Relaxed structures from a DFT study of CH3O adsorbed on Mo(110) precovered with 6.2 Br per nm²

They can include metastable forms and reference structures, such as a clean host or a free molecule. Learned potentials proposed many of the starting structures, and made any amorphous part.

A slab (Br7CH3Mo64O), relaxed in rev-vdW-DF2 with the first 32 atoms held:
76
Lattice="10.9074 0 0 -3.6358 10.2836 0 0 0 22.5" pbc="T T F"
Mo 0 0 6
Mo 2.727 0 6
Mo 5.454 0 6
Mo 8.181 0 6
Mo -0.909 2.571 6
Mo 1.818 2.571 6
Mo 4.545 2.571 6
Mo 7.272 2.571 6
Mo -1.818 5.142 6
Mo 0.909 5.142 6
Mo 3.636 5.142 6
Mo 6.363 5.142 6
Mo -2.727 7.713 6
Mo 0 7.713 6
Mo 2.727 7.713 6
Mo 5.454 7.713 6
Mo 0.909 1.285 8.226
Mo 3.636 1.285 8.226
Mo 6.363 1.285 8.226
Mo 9.089 1.285 8.226
Mo 0 3.856 8.226
Mo 2.727 3.856 8.226
Mo 5.454 3.856 8.226
Mo 8.181 3.856 8.226
Mo -0.909 6.427 8.226
Mo 1.818 6.427 8.226
Mo 4.545 6.427 8.226
Mo 7.272 6.427 8.226
Mo -1.818 8.998 8.226
Mo 0.909 8.998 8.226
Mo 3.636 8.998 8.226
Mo 6.363 8.998 8.226
Mo 8.16 0.014 10.444
Mo 6.379 5.124 10.434
Mo 0.894 5.153 10.441
Mo -0.887 10.274 10.434
Mo 5.457 -0.001 10.47
Mo -0.9 2.563 10.463
Mo 1.816 2.571 10.485
Mo 4.534 2.578 10.461
Mo 7.274 2.568 10.47
Mo 3.636 5.144 10.485
Mo 9.088 5.136 10.463
Mo 0.006 7.716 10.463
Mo 2.738 7.707 10.463
Mo 5.458 7.716 10.485
Mo 8.174 7.717 10.452
Mo 7.269 10.279 10.485
Mo 6.329 1.309 12.545
Mo 8.206 3.848 12.547
Mo -0.904 6.424 12.522
Mo 0.926 8.977 12.547
Mo 0.975 1.227 12.559
Mo 2.66 3.904 12.557
Mo 4.622 6.385 12.559
Mo 6.305 9.039 12.567
Mo 3.634 1.266 12.734
Mo 9.095 1.264 12.745
Mo 0.002 3.855 12.747
Mo 5.472 3.865 12.734
Mo 1.82 6.426 12.747
Mo 7.267 6.432 12.737
Mo -1.824 9.001 12.737
Mo 3.658 9.001 12.745
O 7.528 8.174 14.078
Br 7.379 0.567 14.807
Br -0.124 2.018 14.792
Br 3.786 3.107 14.77
Br 7.177 4.682 14.818
Br 0.115 5.703 14.814
Br 3.51 7.156 14.792
Br -0.204 9.67 14.818
C 7.407 8.26 15.514
H 6.438 7.836 15.815
H 7.47 9.316 15.813
H -2.679 7.687 15.97

A slab (Br7CH3Mo64O), relaxed in rev-vdW-DF2 with the first 32 atoms held:
76
Lattice="10.9074 0 0 -3.6358 10.2836 0 0 0 22.5" pbc="T T F"
Mo 0 0 6
Mo 2.727 0 6
Mo 5.454 0 6
Mo 8.181 0 6
Mo -0.909 2.571 6
Mo 1.818 2.571 6
Mo 4.545 2.571 6
Mo 7.272 2.571 6
Mo -1.818 5.142 6
Mo 0.909 5.142 6
Mo 3.636 5.142 6
Mo 6.363 5.142 6
Mo -2.727 7.713 6
Mo 0 7.713 6
Mo 2.727 7.713 6
Mo 5.454 7.713 6
Mo 0.909 1.285 8.226
Mo 3.636 1.285 8.226
Mo 6.363 1.285 8.226
Mo 9.089 1.285 8.226
Mo 0 3.856 8.226
Mo 2.727 3.856 8.226
Mo 5.454 3.856 8.226
Mo 8.181 3.856 8.226
Mo -0.909 6.427 8.226
Mo 1.818 6.427 8.226
Mo 4.545 6.427 8.226
Mo 7.272 6.427 8.226
Mo -1.818 8.998 8.226
Mo 0.909 8.998 8.226
Mo 3.636 8.998 8.226
Mo 6.363 8.998 8.226
Mo 8.16 0.014 10.444
Mo 6.379 5.124 10.434
Mo 0.893 5.153 10.441
Mo -0.886 10.274 10.434
Mo 5.457 -0.001 10.47
Mo -0.9 2.563 10.463
Mo 1.816 2.57 10.485
Mo 4.534 2.579 10.461
Mo 7.273 2.568 10.47
Mo 3.636 5.144 10.485
Mo 9.088 5.135 10.463
Mo 0.006 7.716 10.463
Mo 2.738 7.707 10.463
Mo 5.457 7.716 10.485
Mo 8.174 7.717 10.452
Mo 7.27 10.279 10.485
Mo 6.33 1.309 12.545
Mo 8.206 3.848 12.547
Mo -0.904 6.423 12.521
Mo 0.925 8.977 12.547
Mo 0.975 1.226 12.559
Mo 2.66 3.904 12.557
Mo 4.622 6.385 12.559
Mo 6.305 9.039 12.567
Mo 3.634 1.266 12.734
Mo 9.095 1.263 12.745
Mo 0.002 3.854 12.747
Mo 5.472 3.864 12.734
Mo 1.82 6.426 12.747
Mo 7.267 6.432 12.736
Mo -1.824 9.001 12.736
Mo 3.659 9.001 12.745
O 7.529 8.174 14.077
Br 7.38 0.566 14.807
Br -0.123 2.018 14.792
Br 3.786 3.108 14.77
Br 7.176 4.683 14.818
Br 0.115 5.703 14.815
Br 3.51 7.156 14.792
Br -0.204 9.67 14.818
C 7.409 8.26 15.513
H 6.439 7.836 15.814
H 7.471 9.316 15.812
H -2.677 7.687 15.969

A slab (Br7CH3Mo64O), relaxed in rev-vdW-DF2 with the first 32 atoms held:
76
Lattice="10.9074 0 0 -3.6358 10.2836 0 0 0 22.5" pbc="T T F"
Mo 0 0 6
Mo 2.727 0 6
Mo 5.454 0 6
Mo 8.181 0 6
Mo -0.909 2.571 6
Mo 1.818 2.571 6
Mo 4.545 2.571 6
Mo 7.272 2.571 6
Mo -1.818 5.142 6
Mo 0.909 5.142 6
Mo 3.636 5.142 6
Mo 6.363 5.142 6
Mo -2.727 7.713 6
Mo 0 7.713 6
Mo 2.727 7.713 6
Mo 5.454 7.713 6
Mo 0.909 1.285 8.226
Mo 3.636 1.285 8.226
Mo 6.363 1.285 8.226
Mo 9.089 1.285 8.226
Mo 0 3.856 8.226
Mo 2.727 3.856 8.226
Mo 5.454 3.856 8.226
Mo 8.181 3.856 8.226
Mo -0.909 6.427 8.226
Mo 1.818 6.427 8.226
Mo 4.545 6.427 8.226
Mo 7.272 6.427 8.226
Mo -1.818 8.998 8.226
Mo 0.909 8.998 8.226
Mo 3.636 8.998 8.226
Mo 6.363 8.998 8.226
Mo 10.902 0.009 10.438
Mo 1.834 2.569 10.407
Mo 4.55 2.56 10.445
Mo 6.366 5.159 10.438
Mo -0.021 7.725 10.437
Mo -0.914 10.269 10.428
Mo 5.448 0.002 10.474
Mo 8.161 0.025 10.52
Mo 7.273 2.572 10.496
Mo 9.982 2.575 10.505
Mo -1.818 5.144 10.455
Mo 0.905 5.139 10.486
Mo 3.625 5.137 10.475
Mo 2.724 7.715 10.469
Mo 5.462 7.705 10.451
Mo 8.179 7.708 10.465
Mo 3.581 1.333 12.525
Mo 5.438 3.865 12.527
Mo -1.829 9.02 12.526
Mo 0.904 1.284 12.625
Mo 0.113 3.799 12.575
Mo 7.297 6.37 12.571
Mo 1.758 6.496 12.554
Mo 3.678 8.948 12.568
Mo 9.108 1.261 12.659
Mo 2.724 3.881 12.733
Mo 8.126 3.921 12.704
Mo -0.919 6.442 12.719
Mo 4.529 6.433 12.729
Mo 0.912 9.001 12.706
Mo 6.333 9.015 12.704
Mo 6.275 1.279 12.85
O 7.831 2.21 14.097
Br 4.526 2.541 14.714
Br 10.574 0.455 14.808
Br -0.98 4.699 14.766
Br 2.791 5.687 14.795
Br 6.194 7.17 14.781
Br -0.821 8.289 14.798
Br 2.558 9.585 14.818
C 7.841 2.282 15.54
H 8.859 2.486 15.888
H 7.17 3.096 15.851
H 7.493 1.327 15.953

A slab (Br7Mo64), relaxed in rev-vdW-DF2 with the first 32 atoms held:
71
Lattice="10.9074 0 0 -3.6358 10.2836 0 0 0 22.5" pbc="T T F"
Mo 0 0 6
Mo 2.727 0 6
Mo 5.454 0 6
Mo 8.181 0 6
Mo -0.909 2.571 6
Mo 1.818 2.571 6
Mo 4.545 2.571 6
Mo 7.272 2.571 6
Mo -1.818 5.142 6
Mo 0.909 5.142 6
Mo 3.636 5.142 6
Mo 6.363 5.142 6
Mo -2.727 7.713 6
Mo 0 7.713 6
Mo 2.727 7.713 6
Mo 5.454 7.713 6
Mo 0.909 1.285 8.226
Mo 3.636 1.285 8.226
Mo 6.363 1.285 8.226
Mo 9.089 1.285 8.226
Mo 0 3.856 8.226
Mo 2.727 3.856 8.226
Mo 5.454 3.856 8.226
Mo 8.181 3.856 8.226
Mo -0.909 6.427 8.226
Mo 1.818 6.427 8.226
Mo 4.545 6.427 8.226
Mo 7.272 6.427 8.226
Mo -1.818 8.998 8.226
Mo 0.909 8.998 8.226
Mo 3.636 8.998 8.226
Mo 6.363 8.998 8.226
Mo 8.167 7.723 10.409
Mo 5.457 -0.001 10.482
Mo 8.167 0.01 10.471
Mo -0.893 2.561 10.452
Mo 1.816 2.569 10.474
Mo 4.53 2.582 10.451
Mo 7.273 2.569 10.482
Mo -1.809 5.135 10.48
Mo 3.637 5.144 10.474
Mo 6.374 5.141 10.45
Mo 0.897 5.15 10.454
Mo 0.009 7.706 10.48
Mo 2.742 7.701 10.452
Mo 5.45 7.727 10.471
Mo -0.905 10.273 10.451
Mo 7.256 10.282 10.471
Mo 2.685 3.886 12.546
Mo -0.999 6.491 12.541
Mo 0.932 1.25 12.562
Mo 6.304 1.327 12.571
Mo 8.229 3.805 12.571
Mo 4.586 6.417 12.562
Mo 6.435 8.947 12.562
Mo 0.974 8.97 12.571
Mo 3.632 1.276 12.738
Mo 9.084 1.29 12.743
Mo -0.004 3.851 12.738
Mo 5.462 3.863 12.738
Mo 1.821 6.433 12.738
Mo 7.232 6.423 12.66
Mo -1.827 9.036 12.66
Mo 3.63 9.002 12.742
Br 7.417 0.54 14.784
Br -0.127 2.027 14.803
Br 3.805 3.094 14.768
Br 7.142 4.771 14.773
Br 0.124 5.697 14.752
Br 3.501 7.156 14.803
Br -0.3 9.673 14.773
